Relaxed structures: amorphous Sn49Zn26Al18In7 oxide

A learned potential made each cell by melting and quenching, and DFT then relaxed it at 0 K.

A cell of the glass, with its volume free (Al7In3O63Sn19Zn10), relaxed in r2SCAN+rVV10:
102
Lattice="10.8104 0 0 0 10.8104 0 0 0 10.8104" pbc="T T T"
O 9.74 5.765 0.237
O 6.44 6.503 0.238
Sn 6.662 2.204 0.326
O 1.535 3.823 0.398
In 9.058 10.062 0.387
Zn 5.173 5.146 0.561
O 2.539 0.968 0.674
Zn 6.122 8.293 0.843
O 1.271 6.797 1.012
Sn 2.748 8.093 1.069
O 8.151 0.959 1.165
O 4.396 9.366 1.313
Zn 3.63 2.541 1.377
O 4.057 6.591 1.432
O 0.149 1.064 1.502
O 5.325 1.412 1.704
O 9.397 8.5 1.708
O 7.377 3.353 1.84
Sn 9.399 2.399 1.853
O 1.417 9.452 1.857
Zn 9.434 5.816 2.168
Al 1.706 0.433 2.316
O 4.626 4.066 2.289
Zn 1.256 4.162 2.391
O 6.667 9.175 2.56
O 10.159 4.046 2.65
O 2.127 2.474 2.799
Al 0.22 8.478 2.818
Sn 5.114 10.425 2.977
O 3.324 0.35 3.309
Sn 4.102 5.81 3.271
O 10.578 6.809 3.344
Sn 6 2.918 3.422
O 7.903 6.451 3.372
Sn 8.229 8.442 3.556
O 2.21 5.344 3.678
O 9.41 1.695 3.76
O 9.935 9.49 3.854
O 6.352 0.994 4.012
O 1.063 0.382 4.125
O 4.315 7.548 4.105
O 1.558 8.239 4.171
Al 10.167 0.269 4.442
O 5.51 4.941 4.449
Al 1.124 6.552 4.408
Sn 2.462 1.801 4.643
O 7.636 3.439 4.575
O 4.32 2.74 4.863
Sn 7.435 5.4 5.126
O 5.031 9.876 5.09
O 7.745 9.617 5.243
Sn 9.519 2.923 5.431
Al 6.479 0.022 5.473
O 0.732 2.91 5.69
O 9.368 5.001 5.742
O 6.778 7.219 5.662
Zn 1.626 9.18 5.773
O 9.668 0.795 6.022
Sn 4.838 8.03 5.971
O 1.119 6.203 6.138
O 9.677 7.773 6.077
Sn 4.575 4.194 6.296
O 2.538 1.33 6.571
O 6.531 4.565 6.784
O 4.34 6.142 6.756
O 3.035 8.293 6.929
Sn 7.975 8.33 6.895
O 6.369 0.79 7.015
O 2.628 4.196 7.099
Sn 10.198 6.197 7.213
Al 1.564 2.692 7.35
O 8.81 2.857 7.338
O 0.795 9.839 7.333
Sn 2.533 6.369 7.6
O 6.077 8.76 7.575
Sn 10.139 0.215 7.847
Zn 3.972 1.15 7.778
In 6.839 2.792 7.878
O 4.78 2.955 7.887
O 8.494 9.911 8.095
O 8.486 6.784 8.195
O 0.079 2.032 8.347
O 10.605 4.674 8.599
O 0.755 7.057 8.653
Sn 6.546 10.37 8.758
O 2.36 2.255 9.027
Al 9.504 3.278 8.951
Zn 1.226 8.999 8.992
O 4.703 0.136 9.154
Zn 3.566 3.757 9.304
O 7.224 1.349 9.446
O 2.797 5.574 9.451
O 7.817 3.843 9.573
O 10.659 10.576 9.825
In 8.005 5.879 9.968
O 2.752 8.831 10.05
Sn 0.83 5.571 10.303
O 7.172 9.41 10.42
Sn 0.946 1.834 10.48
O 9.914 2.702 10.6
O 4.992 3.36 10.632
Zn 3.654 10.497 10.598

A cell of the glass, with its volume free (Al7In3O63Sn19Zn10), relaxed in r2SCAN+rVV10:
102
Lattice="10.7854 0 0 0 10.7854 0 0 0 10.7854" pbc="T T T"
O 0.774 7.402 0.181
O 2.669 9.704 0.426
O 7.288 10.316 0.362
O 2.328 1.659 0.48
O 6.534 4.587 0.459
O 10.191 10.104 0.458
O 0.778 4.638 0.856
O 7.763 2.045 0.954
Al 4.856 4.523 1.046
Zn 6.617 6.895 1.231
In 3.24 7.83 1.184
O 5.009 0.545 1.329
Sn 0.714 2.651 1.478
Sn 8.16 3.969 1.568
O 4.711 6.226 1.56
O 8.724 6.076 1.763
Sn 10.768 6.466 1.829
Sn 3.094 0.221 1.869
Sn 6.867 0.64 2.148
O 4.283 3.309 2.087
O 0.877 0.57 2.324
Al 10.317 10.067 2.291
O 2.03 6.678 2.39
O 9.825 3.361 2.532
O 8.758 0.071 2.626
O 10.373 8.31 2.733
O 3.676 9.197 2.742
O 6.885 4.725 3.069
O 6.377 7.646 3.09
O 1.486 3.086 3.344
Zn 5.108 5.989 3.478
Zn 8.004 6.518 3.507
O 0.105 5.604 3.61
O 3.233 0.965 3.711
O 7.608 1.978 3.764
O 6.176 10.501 3.824
Sn 3.553 2.985 3.892
Al 9.015 0.825 4.237
Sn 5.035 8.909 4.155
Al 10.521 3.95 4.285
O 10.397 10.265 4.276
O 3.576 4.932 4.407
Sn 1.952 6.188 4.364
In 1.204 0.983 4.497
Al 10.32 8.444 4.633
O 4.094 7.242 4.732
O 10.208 2.121 4.817
Sn 7.071 3.696 4.804
O 5.293 2.748 4.856
O 8.88 7.368 4.916
O 8.941 4.577 5.104
O 1.205 7.883 5.065
Zn 6.246 0.916 5.374
O 1.019 4.692 5.618
O 6.507 5.536 5.623
O 8.23 0.409 5.808
O 2.62 2.413 5.762
O 4.731 9.742 6.012
Zn 4.577 5.839 6.092
O 1.854 10.704 6.221
Sn 8.258 6.213 6.462
O 10.191 8.801 6.459
Zn 9.203 1.975 6.646
O 7.489 2.91 6.607
Zn 8.6 9.702 6.903
Sn 3.418 0.97 7.005
Sn 1.241 8.958 7.004
O 5.382 1.264 7.103
Sn 1.783 3.723 7.191
O 2.697 7.768 7.424
O 7.709 7.975 7.37
O 10.726 2.673 7.527
O 3.505 4.847 7.472
O 5.258 6.983 7.6
Sn 4.384 8.769 7.753
Sn 6.44 2.548 8.246
O 8.678 5.25 8.179
O 2.592 2.23 8.38
O 3.4 10.408 8.488
O 6.198 4.516 8.653
O 0.85 4.736 8.732
O 8.517 10.29 8.8
O 0.702 9.516 8.904
O 8.327 2.194 8.963
Sn 4.603 5.719 8.965
Sn 9.944 3.621 9.093
O 5.69 9.301 9.176
Sn 7.54 8.55 9.322
Al 7.512 5.268 9.68
O 5.373 1.915 9.765
Zn 1.922 10.773 9.785
O 3.429 7.039 9.965
O 9.164 7.751 10.011
Zn 3.574 2.516 10.056
O 6.643 6.815 10.057
In 1.833 5.691 10.221
Al 10.587 8.707 10.191
Zn 5.479 0.06 10.273
Sn 8.826 0.73 10.418
O 3.78 4.45 10.378
O 10.424 2.119 10.549
O 8.912 4.521 10.514

A cell of the glass, with its volume free (Al7In3O63Sn19Zn10), relaxed in r2SCAN+rVV10:
102
Lattice="10.6741 0 0 0 10.6741 0 0 0 10.6741" pbc="T T T"
O 4.017 0.173 0.128
Sn 2.802 1.829 0.221
O 7.105 3.268 0.423
O 5.852 5.565 0.519
O 6.677 8.976 0.548
Zn 5.379 7.433 0.746
O 2.945 6.595 0.827
O 9.768 8.758 0.95
O 10.011 2.735 1.016
O 8.472 0.649 1.359
Sn 5.366 3.826 1.489
O 0.696 5.073 1.466
Zn 4.973 10.127 1.613
O 1.685 9.614 1.747
O 1.673 1.779 1.823
Al 2.411 5.296 1.88
Sn 8.007 9.474 1.936
Zn 8.11 2.653 2.026
O 3.513 3.98 2.024
Zn 2.64 8.016 2.359
O 4.594 8.207 2.384
Al 0.009 2.189 2.611
O 4.118 0.901 2.825
O 8.585 4.626 2.795
O 7.396 7.682 2.89
Zn 0.133 9.021 2.867
O 6.419 10.353 2.91
O 6.315 2.899 3.036
Sn 2.23 0.425 3.269
Sn 10.404 5.352 3.282
O 2.042 6.283 3.297
O 10.087 7.29 3.43
O 0.208 0.575 3.465
O 9.065 2.219 3.622
O 0.671 3.541 3.625
O 8.987 9.532 3.837
O 5.7 5.322 3.869
Sn 5.623 7.371 3.9
Sn 5.759 1.135 4.07
Al 7.401 4.624 4.093
O 2.072 9.301 4.207
Al 8.591 7.768 4.342
Sn 9.254 0.694 4.824
O 2.173 1.67 4.946
O 8.146 6.048 4.885
O 3.857 7.274 4.933
Al 2.331 6.192 5.037
O 0.495 5.455 5.256
O 7.268 0.671 5.443
O 4.825 2.325 5.425
O 6.774 8.134 5.384
O 4.532 10.406 5.371
O 3.069 4.611 5.474
Sn 1.199 3.455 5.623
O 7.078 3.803 5.647
Sn 5.065 4.256 5.832
Sn 3.008 8.879 5.894
O 10.146 2.485 6.236
O 9.245 7.865 6.172
Zn 6.215 9.812 6.32
Sn 3.462 1.215 6.441
O 1.773 7.303 6.412
O 10.114 10.599 6.467
O 5.616 6.017 6.642
Sn 7.62 6.63 6.753
Zn 8.613 3.503 6.992
O 2.271 10.339 7.129
Sn 0.155 6.347 7.293
O 4.39 8.639 7.338
O 2.167 2.471 7.39
O 1.201 4.63 7.473
O 9.042 5.376 7.484
Sn 9.247 9.317 7.685
O 4.43 3.666 7.804
O 7.274 9.116 7.832
In 0.442 1.295 7.961
O 4.581 0.817 8.079
Al 2.693 4.102 8.329
Sn 4.883 6.953 8.279
O 7.113 3.625 8.426
O 10.01 7.755 8.58
O 3.284 5.875 8.78
O 6.867 6.583 8.771
Sn 5.655 2.306 8.886
O 9.905 2.841 9.02
In 3.311 9.857 9.064
O 9.867 10.573 9.161
O 6.991 0.899 9.301
Zn 6.465 9.697 9.51
O 0.725 5.984 9.622
O 1.848 8.492 9.624
O 1.657 0.685 9.681
O 4.725 8.257 9.776
Sn 7.349 4.956 9.927
Al 2.248 6.83 9.928
O 2.033 3.532 9.963
In 8.795 1.456 10.2
Sn 0.068 4.163 10.401
O 4.584 2.795 10.531
Zn 9.899 7.219 10.475
O 9.096 5.436 10.589
Zn 0.659 9.766 10.632

A cell of the glass, with its volume free (Al7In3O63Sn19Zn10), relaxed in r2SCAN+rVV10:
102
Lattice="10.6901 0 0 0 10.6901 0 0 0 10.6901" pbc="T T T"
Al 5.245 2.021 0.108
Zn 2.044 3.216 0.15
Zn 7.639 0.433 0.18
O 0.023 7.942 0.305
O 3.359 1.678 0.639
O 4.888 3.714 0.688
O 5.713 0.384 0.79
Sn 9.164 6.486 0.812
O 8.133 4.69 0.925
Sn 1.355 6.403 0.872
Zn 3.831 8.345 0.997
O 2.742 4.953 1.073
Sn 0.172 9.679 1.194
O 1.138 2.81 1.712
O 9.11 10.604 1.662
In 9.926 2.034 1.852
O 7.973 7.801 1.925
O 2.452 7.531 2.134
O 5.276 8.739 2.149
O 2.009 10.004 2.128
O 10.535 6.156 2.307
Sn 2.381 1.282 2.436
O 5.758 5.851 2.36
Al 5.491 10.463 2.409
Sn 4.168 4.497 2.451
Sn 7.21 4.173 2.618
Al 6.338 7.476 2.667
O 8.234 2.47 2.967
O 10.554 8.837 3.062
O 6.969 0.032 3.313
O 4.117 0.474 3.254
O 5.575 3.367 3.314
Sn 8.522 9.288 3.323
O 0.511 1.167 3.444
O 3.095 2.855 3.533
O 8.22 5.529 3.631
O 2.953 5.371 3.808
Sn 1.902 8.673 3.792
Al 9.949 5.911 3.92
O 6.892 8.169 4.257
Al 7.827 1.333 4.401
Zn 4.702 1.885 4.478
Sn 1.681 3.833 4.579
O 10.583 4.462 4.574
O 3.769 8.31 4.813
O 8.957 10.556 4.772
O 1.46 7.088 5.131
O 9.53 7.238 5.05
O 6.424 1.861 5.327
Sn 10.682 0.806 5.384
O 9.169 2.205 5.419
O 5.378 5.848 5.39
In 7.509 6.524 5.382
O 1.303 9.883 5.362
Sn 3.42 6.372 5.526
O 1.476 2.183 5.777
Zn 5.261 9.118 5.883
O 7.478 4.476 6.19
O 2.528 4.512 6.266
O 3.914 1.148 6.353
Sn 0.154 7.726 6.6
O 6.615 10.268 6.724
Zn 2.586 10.268 6.884
Sn 8.802 3.283 7.055
Sn 5.82 1.501 7.222
O 10.045 0.239 7.273
Sn 2.805 2.7 7.319
O 4.814 3.344 7.252
Sn 5.79 5.111 7.257
O 7.111 6.758 7.448
O 3.946 6.432 7.499
O 10.336 6.006 7.554
O 9.165 8.244 7.583
O 4.205 9.291 7.599
O 1.563 8.585 7.718
Sn 8.213 9.958 7.948
O 7.682 1.851 7.955
O 10.608 3.015 7.951
O 1.888 1.067 8.274
Al 8.712 6.383 8.281
O 8.495 4.535 8.716
Sn 3.188 7.908 8.712
Zn 0.607 4.814 8.784
Sn 10.511 1.257 9.033
O 4.888 1.338 9.09
O 2.448 3.784 9.057
O 5.918 5.09 9.205
O 6.825 9.327 9.343
Zn 5.102 10.078 9.382
Zn 6.422 7.364 9.523
O 9.066 10.643 9.624
O 2.189 6.459 9.683
O 8.268 6.988 9.863
Zn 2.67 0.493 9.961
In 4.029 5.149 9.952
O 3.305 9.414 10.137
Al 8.192 3.556 10.183
O 4.633 7.244 10.189
O 9.656 2.529 10.48
O 10.648 5.304 10.577
O 0.799 0.46 10.681
O 7.019 2.366 10.68

A cell of the glass, with its volume free (Al6In2O60Sn19Zn10), relaxed in r2SCAN+rVV10:
97
Lattice="10.6558 0 0 0 10.6558 0 0 0 10.6558" pbc="T T T"
Sn 6.162 2.057 0.072
O 9.497 6.012 0.155
O 10.29 3.616 0.417
O 4.272 4.8 0.641
Zn 1.677 8.8 0.621
O 7.329 0.115 0.678
Zn 8.441 4.333 0.951
O 6.722 5.347 1.043
Sn 2.528 5.758 0.981
O 8.49 8.121 1.089
O 1.858 1.194 1.26
O 7.739 2.558 1.266
O 3.12 7.567 1.395
O 10.047 0.683 1.582
Sn 6.68 8.976 1.624
In 3.823 0.87 1.749
O 5.201 2.462 1.915
Al 9.493 6.869 1.947
O 1.877 4.193 1.956
O 0.635 6.669 2.118
Sn 5.379 4.496 2.336
Sn 8.289 1.034 2.403
O 4.889 9.832 2.411
O 9.165 5.185 2.624
O 1.2 9.283 2.563
Sn 0.933 0.562 2.97
O 6.318 7.551 3.043
Zn 4.251 7.746 2.987
Sn 0.365 4.517 3.189
O 7.465 10.027 3.249
O 4.082 5.674 3.342
O 0.37 2.487 3.437
O 9.378 7.716 3.572
O 2.8 0.854 3.736
O 6.507 4.16 3.882
Sn 1.025 7.735 3.884
O 8.251 1.938 4.161
Zn 5.625 10.319 4.178
Zn 8.169 4.919 4.373
O 1.423 5.752 4.439
O 3.024 7.976 4.545
Sn 7.576 7.997 4.569
O 10.436 0.232 4.661
Zn 6.498 2.552 4.908
O 9.889 4.236 4.999
O 5.245 1.148 5.243
Sn 10.018 2.257 5.187
Sn 3.249 5.388 5.182
O 3.873 3.488 5.334
O 5.746 8.84 5.492
Sn 3.277 1.47 5.577
O 7.692 6.326 5.611
O 0.392 8.228 5.696
Al 9.978 9.618 5.803
O 8.273 9.254 5.959
O 1.271 2.189 6.225
Sn 3.901 8.499 6.367
O 4.284 6.464 6.527
O 3.021 10.343 6.599
O 6.834 3.341 6.694
O 9.208 1.676 6.896
Zn 5.003 3.526 7.133
O 2.236 4.929 7.059
Zn 8.306 5.826 7.303
Zn 6.815 9.283 7.343
O 10.499 9.913 7.441
Al 2.021 3.251 7.499
O 3.487 2.171 7.58
O 2.478 7.679 7.706
Zn 0.149 1.082 7.869
Sn 0.663 8.253 8.065
O 4.987 9.197 8.087
Sn 7.999 2.693 8.165
O 9.157 4.308 8.221
Al 3.25 5.982 8.185
O 9.968 6.746 8.209
O 4.445 4.613 8.537
In 3.36 0.352 8.743
O 6.896 1.126 8.904
O 0.992 3.232 8.904
O 7.259 6.482 8.899
O 8.115 9.267 8.886
O 1.369 0.713 9.276
O 4.245 6.818 9.437
Sn 10.638 4.909 9.469
O 9.366 1.376 9.552
O 6.772 3.631 9.627
Al 8.132 0.126 9.713
O 1.793 5.803 9.726
Al 4.538 8.489 9.71
Sn 8.751 7.603 9.79
Sn 5.733 5.482 9.873
O 0.143 8.498 10.007
O 3.124 9.426 10.097
O 4.486 1.11 10.381
Sn 0.424 1.838 10.634
O 5.963 8.302 10.646

A cell of the glass, with its volume free (Al8In2O63Sn19Zn10), relaxed in r2SCAN+rVV10:
102
Lattice="10.6141 0 0 0 10.6141 0 0 0 10.6141" pbc="T T T"
O 1.929 7.709 0.118
Zn 8.156 10.316 0.106
O 0.914 1.828 0.323
O 10.112 9.341 0.26
Zn 5.742 2.244 0.541
O 1.275 4.884 0.504
O 3.852 2.302 0.739
Zn 7.712 4.459 0.658
O 6.896 8.963 0.882
Zn 7.561 7.157 0.988
O 9.593 4.311 1.113
O 2.159 10.305 1.133
O 9.682 7.107 1.248
Al 5.268 9.561 1.222
O 3.906 5.148 1.35
O 4.203 8.185 1.568
O 9.233 0.311 1.814
O 7.096 2.971 1.783
Al 0.037 5.601 1.792
Al 9.666 9.031 1.973
Sn 0.768 0.849 2.107
O 6.655 5.691 2.085
Zn 3.219 3.474 2.191
Sn 2.312 8.54 2.209
O 1.439 6.716 2.368
O 5.388 0.036 2.614
In 4.727 6.496 2.675
In 8.497 1.882 2.972
O 0.52 9.547 2.958
O 2.382 1.722 3.102
O 8.449 8.459 3.121
O 10.519 2.094 3.425
O 4.888 2.787 3.418
Al 3.991 0.911 3.509
Sn 6.543 4.176 3.473
O 10.291 5.334 3.537
O 3.156 9.843 3.654
O 2.245 4.113 3.952
O 5.678 7.862 4
Sn 6.932 9.413 4.047
O 3.124 7.232 4.068
Zn 9.143 6.877 4.169
O 7.49 0.639 4.318
Sn 1.47 5.993 4.306
O 7.814 3.091 4.539
O 5.114 5.3 4.46
Al 1.195 2.635 4.573
O 7.717 5.633 4.655
O 0.297 7.666 4.761
Zn 4.032 3.686 4.995
Zn 0.699 9.921 5.005
Sn 3.912 8.752 5.209
O 4.052 1.244 5.341
O 5.589 9.952 5.52
Sn 6.321 6.643 5.606
O 1.304 1.158 5.658
Zn 9.029 4.182 5.689
Sn 6.139 1.379 5.797
O 0.308 3.645 5.802
O 7.662 8.33 5.766
O 2.238 9.303 6.173
O 5.675 3.36 6.308
O 1.663 6.065 6.372
O 10.076 9.491 6.507
O 3.011 3.397 6.585
O 9.478 6.043 6.597
O 4.697 7.478 6.558
Sn 0.162 7.58 6.75
O 7.848 0.953 6.912
Sn 2.735 0.585 6.955
Sn 1.439 4.333 7.349
Sn 8.267 9.515 7.388
O 8.255 3.864 7.577
O 6.573 6.297 7.589
O 5.576 1.352 7.818
Sn 4.518 3.344 8.038
O 3.954 9.903 7.998
Al 5.455 7.574 8.198
Sn 8.403 5.772 8.311
O 1.171 7.786 8.409
O 6.453 9.093 8.407
O 9.049 7.848 8.482
O 3.218 1.882 8.571
Sn 7.503 2.251 8.565
O 0.641 3.154 8.738
O 1.507 0.124 8.791
O 3.066 4.751 8.763
O 9.008 0.045 8.931
Zn 2.821 8.619 8.932
Al 5.451 10.525 8.887
Sn 10.53 1.253 9.22
O 10.253 5.576 9.261
O 5.999 3.462 9.422
O 4.237 7.232 9.396
O 9.098 2.581 9.852
O 6.733 0.899 10.002
Sn 10.531 7.609 9.979
O 7.522 5.932 10.091
Al 10.519 4.007 10.226
Sn 2.843 0.955 10.321
Sn 2.943 5.916 10.415
O 4.509 10.324 10.416
